Relaxed structures: GeI2 on GeS

In the stack, the two sheets are strained by up to about 3% to share a cell.

The stack (Ge30I20S20), relaxed in r2SCAN+rVV10:
70
Lattice="11.394 0 0 4.8777 13.9234 0 0 0 23.59" pbc="T T F"
Ge 5.216 2.582 7.01
Ge 10.91 2.58 7.017
Ge 7.333 5.368 7.018
Ge 13.02 5.368 7.002
Ge 9.444 8.149 7.011
Ge 3.745 8.155 6.993
Ge 5.862 10.934 7.01
Ge 11.562 10.93 6.99
Ge 7.976 13.718 7.014
Ge 13.679 13.715 7
S 3.978 5.775 7.233
S 5.442 0.207 7.287
S 11.142 0.208 7.309
S 1.861 2.993 7.277
S 7.561 2.991 7.282
S 9.675 5.776 7.305
S 6.09 8.559 7.281
S 11.786 8.56 7.3
S 8.203 11.345 7.309
S 13.903 11.344 7.299
S 2.601 0.208 9.34
S 8.295 0.198 9.314
S 4.726 2.988 9.33
S 10.405 2.992 9.345
S 6.827 5.772 9.343
S 12.527 5.778 9.332
S 3.246 8.557 9.319
S 8.937 8.561 9.333
S 5.356 11.344 9.336
S 11.06 11.341 9.301
Ge 2.378 2.592 9.596
Ge 8.052 2.574 9.603
Ge 4.47 5.374 9.556
Ge 10.18 5.372 9.63
Ge 6.583 8.153 9.61
Ge 12.298 8.159 9.624
Ge 8.718 10.936 9.629
Ge 14.404 10.937 9.626
Ge 5.133 13.723 9.634
Ge 10.828 13.711 9.601
I 5.188 1.123 13.106
I 1.11 2.487 13.116
I 8.465 3.9 13.111
I 4.394 5.267 13.136
I 11.711 6.664 13.108
I 7.661 8.058 13.112
I 3.58 9.456 13.099
I 10.894 10.845 13.094
I 6.82 12.248 13.089
I 14.148 13.634 13.094
Ge 0.31 0.169 14.827
Ge 7.64 1.556 14.834
Ge 3.574 2.943 14.844
Ge 10.886 4.343 14.839
Ge 6.826 5.734 14.849
Ge 2.742 7.129 14.848
Ge 10.071 8.522 14.834
Ge 5.996 9.92 14.833
Ge 13.331 11.308 14.83
Ge 9.253 12.698 14.829
I 2.744 0.622 16.563
I 10.061 2.018 16.563
I 5.998 3.411 16.563
I 1.927 4.815 16.567
I 9.252 6.2 16.568
I 5.184 7.593 16.56
I 12.513 8.981 16.561
I 8.44 10.376 16.557
I 4.367 11.756 16.559
I 11.692 13.159 16.555
